Relaxed structures: Ta4Nb3

In Ta4Nb3, a fraction x of the Nb atoms was replaced by Mo. Every composition used one cell of 7 atoms with 3 of these sites, and the atoms and the lattice relaxed.

Ta4Nb3 (P6/mmm), relaxed in r2SCAN+SOC (our DFT code):
{"group": "P6/mmm", "cell": {"a": 5.214, "c": 5.483}, "sites": [["Nb", "3g", 0, 0.5, 0.5], ["Ta", "2c", "1/3", "2/3", 0], ["Ta", "2e", 0, 0, 0.2349]]}

Ta4Nb3 (P6/mmm), relaxed in OFR2 (VASP):
{"group": "P6/mmm", "cell": {"a": 5.188, "c": 5.452}, "sites": [["Nb", "3g", 0, 0.5, 0.5], ["Ta", "2c", "1/3", "2/3", 0], ["Ta", "2e", 0, 0, 0.2353]]}

Ta4Nb3 (P6/mmm), relaxed in HSE12s+SOC (our DFT code) (doubtful: the k-mesh, or the interpolation on it, may be too coarse):
{"group": "P6/mmm", "cell": {"a": 5.219, "c": 5.454}, "sites": [["Nb", "3g", 0, 0.5, 0.5], ["Ta", "2c", "1/3", "2/3", 0], ["Ta", "2e", 0, 0, 0.2365]]}

Ta4Nb2Mo (Cmmm), relaxed in PBEsol (our DFT code):
{"group": "Cmmm", "cell": {"a": 5.181, "b": 8.855, "c": 5.406}, "sites": [["Mo", "2c", 0, 0.5, 0.5], ["Nb", "4f", 0.25, 0.25, 0.5], ["Ta", "4i", 0, 0.3348, 0], ["Ta", "4k", 0, 0, 0.2375]]}

Ta4Nb2Mo (Cmmm), relaxed in r2SCAN+SOC (our DFT code):
{"group": "Cmmm", "cell": {"a": 5.22, "b": 8.906, "c": 5.45}, "sites": [["Mo", "2c", 0, 0.5, 0.5], ["Nb", "4f", 0.25, 0.25, 0.5], ["Ta", "4i", 0, 0.3344, 0], ["Ta", "4k", 0, 0, 0.2374]]}

Ta4Nb2Mo (Cmmm), relaxed in OFR2 (VASP):
{"group": "Cmmm", "cell": {"a": 5.198, "b": 8.874, "c": 5.413}, "sites": [["Mo", "2c", 0, 0.5, 0.5], ["Nb", "4f", 0.25, 0.25, 0.5], ["Ta", "4i", 0, 0.3346, 0], ["Ta", "4k", 0, 0, 0.2378]]}

Ta4Nb2Mo (Cmmm), relaxed in HSE12s+SOC (our DFT code) (doubtful: the k-mesh, or the interpolation on it, may be too coarse):
{"group": "Cmmm", "cell": {"a": 5.205, "b": 8.841, "c": 5.473}, "sites": [["Mo", "2c", 0, 0.5, 0.5], ["Nb", "4f", 0.25, 0.25, 0.5], ["Ta", "4i", 0, 0.3337, 0], ["Ta", "4k", 0, 0, 0.2375]]}

Ta4NbMo2 (Cmmm), relaxed in PBEsol (our DFT code):
{"group": "Cmmm", "cell": {"a": 5.111, "b": 8.913, "c": 5.346}, "sites": [["Mo", "4f", 0.25, 0.25, 0.5], ["Nb", "2c", 0, 0.5, 0.5], ["Ta", "4i", 0, 0.3315, 0], ["Ta", "4k", 0, 0, 0.2404]]}

Ta4NbMo2 (Cmmm), relaxed in r2SCAN+SOC (our DFT code):
{"group": "Cmmm", "cell": {"a": 5.142, "b": 8.951, "c": 5.399}, "sites": [["Mo", "4f", 0.25, 0.25, 0.5], ["Nb", "2c", 0, 0.5, 0.5], ["Ta", "4i", 0, 0.3317, 0], ["Ta", "4k", 0, 0, 0.24]]}

Ta4NbMo2 (Cmmm), relaxed in OFR2 (VASP):
{"group": "Cmmm", "cell": {"a": 5.129, "b": 8.927, "c": 5.356}, "sites": [["Mo", "4f", 0.25, 0.25, 0.5], ["Nb", "2c", 0, 0.5, 0.5], ["Ta", "4i", 0, 0.3315, 0], ["Ta", "4k", 0, 0, 0.2406]]}

Ta4NbMo2 (Cmmm), relaxed in HSE12s+SOC (our DFT code) (doubtful: the k-mesh, or the interpolation on it, may be too coarse):
{"group": "Cmmm", "cell": {"a": 5.113, "b": 8.888, "c": 5.437}, "sites": [["Mo", "4f", 0.25, 0.25, 0.5], ["Nb", "2c", 0, 0.5, 0.5], ["Ta", "4i", 0, 0.332, 0], ["Ta", "4k", 0, 0, 0.2403]]}

Ta4Mo3 (P6/mmm), relaxed in r2SCAN+SOC (our DFT code):
{"group": "P6/mmm", "cell": {"a": 5.135, "c": 5.339}, "sites": [["Mo", "3g", 0, 0.5, 0.5], ["Ta", "2c", "1/3", "2/3", 0], ["Ta", "2e", 0, 0, 0.2427]]}

Ta4Mo3 (P6/mmm), relaxed in OFR2 (VASP):
{"group": "P6/mmm", "cell": {"a": 5.122, "c": 5.301}, "sites": [["Mo", "3g", 0, 0.5, 0.5], ["Ta", "2c", "1/3", "2/3", 0], ["Ta", "2e", 0, 0, 0.2432]]}

Ta4Mo3 (P6/mmm), relaxed in HSE12s+SOC (our DFT code) (doubtful: the k-mesh, or the interpolation on it, may be too coarse):
{"group": "P6/mmm", "cell": {"a": 5.109, "c": 5.359}, "sites": [["Mo", "3g", 0, 0.5, 0.5], ["Ta", "2c", "1/3", "2/3", 0], ["Ta", "2e", 0, 0, 0.2434]]}
